Relaxed crystal structures

BaIrTe3 (P4/nmm), relaxed in r2SCAN:
{"group": "P4/nmm", "origin": 2, "cell": {"a": 4.739, "c": 14.572}, "sites": [["Ba", "2c", 0.25, 0.25, 0.16], ["Ir", "2c", 0.25, 0.25, 0.7206], ["Te", "2c", 0.25, 0.25, 0.9014], ["Te", "4f", 0.75, 0.25, 0.3622]]}

BaIrTe3 (Cmcm), relaxed in r2SCAN:
{"group": "Cmcm", "cell": {"a": 4.176, "b": 13.422, "c": 10.552}, "sites": [["Ba", "4c", 0, 0.2166, 0.25], ["Ir", "4a", 0, 0, 0], ["Te", "4c", 0, 0.9401, 0.25], ["Te", "8f", 0, 0.3737, 0.5197]]}

CaIrTe3 (Cmcm), no spin, relaxed in r2SCAN:
{"group": "Cmcm", "cell": {"a": 4.077, "b": 12.518, "c": 10.18}, "sites": [["Ca", "4c", 0, 0.2141, 0.25], ["Ir", "4a", 0, 0, 0], ["Te", "4c", 0, 0.9285, 0.25], ["Te", "8f", 0, 0.3618, 0.5262]]}

BaIrTe3 (P21/c), relaxed in r2SCAN:
{"group": "P2_1/c", "cell": {"a": 12.617, "b": 7.948, "c": 7.072, "beta": 106.29}, "sites": [["Ba", "4e", 0.3182, -0.0541, 0.9187], ["Ir", "4e", -0.0112, 0.1201, 0.2419], ["Te", "4e", 0.1025, 0.142, 0.6187], ["Te", "4e", 0.1161, 0.62, 0.6527], ["Te", "4e", 0.4809, 0.1287, 0.6225]]}

BaIrTe3 (P63/mmc), relaxed in r2SCAN:
{"group": "P6_3/mmc", "cell": {"a": 7.207, "c": 7.191}, "sites": [["Ba", "2c", "1/3", "2/3", 0.25], ["Ir", "2a", 0, 0, 0], ["Te", "6h", 0.8395, 0.679, 0.25]]}

BaIrTe3 (P21/c), relaxed in r2SCAN:
{"group": "P2_1/c", "cell": {"a": 12.882, "b": 7.44, "c": 7.038, "beta": 86.72}, "sites": [["Ba", "4e", 0.3595, 0.0002, 0.7667], ["Ir", "4e", -0.0023, 0.1229, 0.2509], ["Te", "4e", 0.109, 0.1314, 0.5576], ["Te", "4e", 0.1098, 0.6232, 0.5604], ["Te", "4e", 0.3734, -0.0039, 0.2664]]}

BaIrTe3 (P21/c), relaxed in r2SCAN:
{"group": "P2_1/c", "cell": {"a": 51.276, "b": 7.42, "c": 7.048, "beta": 89.16}, "sites": [["Ir", "4e", 0.0557, 0.1324, 0.231], ["Ir", "4e", 0.0557, 0.6176, 0.23], ["Ir", "4e", 0.1669, 0.1109, 0.1865], ["Ir", "4e", 0.167, 0.6406, 0.1855], ["Te", "4e", 0.0275, 0.1266, 0.9183], ["Te", "4e", 0.0291, 0.6243, 0.9091], ["Te", "4e", 0.0839, 0.1271, 0.5431], ["Te", "4e", 0.0823, 0.6239, 0.5518], ["Te", "4e", 0.1411, 0.1217, 0.8621], ["Te", "4e", 0.1381, 0.6274, 0.8779], ["Te", "4e", 0.1934, 0.124, 0.5123], ["Te", "4e", 0.1961, 0.6247, 0.4939], ["Ba", "4e", 0.2606, 0.0001, 0.772], ["Te", "4e", 0.2614, -0.0012, 0.2738], ["Ba", "4e", 0.3289, -0.0004, 0.2679], ["Te", "4e", 0.3286, 0.0004, 0.7681], ["Ba", "4e", 0.3972, 0.0001, 0.7609], ["Te", "4e", 0.3974, -0.0001, 0.2609], ["Ba", "4e", 0.4658, 0, 0.2536], ["Te", "4e", 0.4657, 0, 0.7536]]}

KPtTe3 (P21/c), no spin, relaxed in r2SCAN:
{"group": "P2_1/n", "cell": {"a": 7.924, "b": 17.296, "c": 9.511, "beta": 90.2}, "sites": [["K", "4e", 0.3651, 0.1673, 0.6159], ["K", "4e", 0.8728, 0.163, 0.5638], ["Pt", "4e", 0.1324, 0.0471, 0.1538], ["Pt", "4e", 0.6178, 0.0527, 0.1573], ["Te", "4e", 0.1886, 0.1885, 0.2721], ["Te", "4e", 0.5526, 0.1932, 0.2759], ["Te", "4e", 0.1234, 0.4946, 0.1726], ["Te", "4e", 0.6243, 0.5108, 0.1692], ["Te", "4e", 0.1237, 0.9107, 0.0171], ["Te", "4e", 0.6275, 0.9174, 0.0292]]}

BaIrTe3 (Pc), relaxed in r2SCAN:
{"group": "Pc", "cell": {"a": 13.711, "b": 7.026, "c": 7.079, "beta": 88.36}, "sites": [["Ir", "2a", 0.0033, 0.8412, 0.2518], ["Ir", "2a", 0, 0.4104, 0.25], ["Te", "2a", 0.103, 0.871, 0.5802], ["Te", "2a", 0.1166, 0.3798, 0.5381], ["Te", "2a", 0.904, 0.8717, 0.9296], ["Te", "2a", 0.8821, 0.3772, 0.9548], ["Ba", "2a", 0.3662, 0.7513, 0.8095], ["Te", "2a", 0.366, 0.7482, 0.3121], ["Ba", "2a", 0.6191, 0.7493, 0.2987], ["Te", "2a", 0.6184, 0.7499, 0.7984]]}

BaIrTe3 (C2/c), relaxed in r2SCAN:
{"group": "C2/c", "cell": {"a": 5.379, "b": 36.55, "c": 6.96, "beta": 92.99}, "sites": [["Ba", "4e", 0, 0.1544, 0.25], ["Ba", "4e", 0, 0.2844, 0.25], ["Ir", "4e", 0, 0.0308, 0.25], ["Ir", "4e", 0, 0.9197, 0.25], ["Te", "4e", 0, 0.7179, 0.25], ["Te", "4e", 0, 0.8456, 0.25], ["Te", "8f", 0.2189, 0.4221, 0.5482], ["Te", "8f", 0.2352, 0.0273, 0.9246]]}

BaIrTe3 (C2/c), relaxed in r2SCAN:
{"group": "C2/c", "cell": {"a": 5.286, "b": 142.534, "c": 6.988, "beta": 90.98}, "sites": [["Ir", "4e", 0, 0.007, 0.25], ["Ir", "4e", 0, 0.9791, 0.25], ["Ir", "4e", 0, 0.0348, 0.25], ["Ir", "4e", 0, 0.951, 0.25], ["Ir", "4e", 0, 0.0628, 0.25], ["Ir", "4e", 0, 0.9237, 0.25], ["Ir", "4e", 0, 0.0913, 0.25], ["Ir", "4e", 0, 0.8959, 0.25], ["Te", "8f", 0.2493, 0.0069, 0.923], ["Te", "8f", 0.2511, 0.0209, 0.4226], ["Te", "8f", 0.2478, 0.0349, 0.9211], ["Te", "8f", 0.2485, 0.0488, 0.4206], ["Te", "8f", 0.2554, 0.0627, 0.925], ["Te", "8f", 0.2477, 0.0767, 0.4219], ["Te", "8f", 0.2416, 0.0906, 0.924], ["Te", "8f", 0.2855, 0.1034, 0.4499], ["Ba", "4e", 0, 0.1228, 0.25], ["Te", "4e", 0, 0.8769, 0.25], ["Ba", "4e", 0, 0.3609, 0.25], ["Te", "4e", 0, 0.6394, 0.25], ["Ba", "4e", 0, 0.1564, 0.25], ["Te", "4e", 0, 0.8438, 0.25], ["Ba", "4e", 0, 0.3267, 0.25], ["Te", "4e", 0, 0.6734, 0.25], ["Ba", "4e", 0, 0.1904, 0.25], ["Te", "4e", 0, 0.8097, 0.25], ["Ba", "4e", 0, 0.2926, 0.25], ["Te", "4e", 0, 0.7074, 0.25], ["Ba", "4e", 0, 0.2245, 0.25], ["Te", "4e", 0, 0.7756, 0.25], ["Ba", "4e", 0, 0.2585, 0.25], ["Te", "4e", 0, 0.7415, 0.25]]}

BaIrTe3 (Pnma), relaxed in r2SCAN+rVV10:
{"group": "Pnma", "cell": {"a": 9.044, "b": 4.161, "c": 15.883}, "sites": [["Ba", "4c", 0.4002, 0.25, 0.8297], ["Ir", "4c", 0.1686, 0.25, 0.05], ["Te", "4c", 0.3009, 0.25, 0.2028], ["Te", "4c", 0.1626, 0.25, 0.5004], ["Te", "4c", 0.0059, 0.25, 0.9115]]}

BaIrTe3 (P21/c), relaxed in r2SCAN:
{"group": "P2_1/c", "cell": {"a": 27.358, "b": 7.054, "c": 14.157, "beta": 96.89}, "sites": [["Ba", "4e", 0.0653, 0.2486, 0.2652], ["Ba", "4e", 0.0648, 0.7499, 0.0151], ["Ba", "4e", 0.1926, 0.747, 0.2964], ["Ba", "4e", 0.1951, 0.2505, 0.0463], ["Ir", "4e", 0.3774, 0.5339, 0.1451], ["Ir", "4e", 0.3789, 0.2153, 0.3881], ["Ir", "4e", 0.3787, 0.7046, 0.8892], ["Ir", "4e", 0.3806, 0.5337, 0.6317], ["Te", "4e", 0.0659, 0.2501, 0.5154], ["Te", "4e", 0.0648, 0.7486, 0.2649], ["Te", "4e", 0.1938, 0.2472, 0.296], ["Te", "4e", 0.1941, 0.7488, 0.5453], ["Te", "4e", 0.3202, 0.0037, 0.4798], ["Te", "4e", 0.3208, 0.7334, 0.7267], ["Te", "4e", 0.3286, 0.24, 0.2094], ["Te", "4e", 0.3283, 0.5066, 0.4574], ["Te", "4e", 0.4284, 0.2401, 0.5646], ["Te", "4e", 0.4291, 0.5089, 0.3201], ["Te", "4e", 0.4374, -0.0017, 0.2979], ["Te", "4e", 0.4382, 0.7327, 0.0527]]}
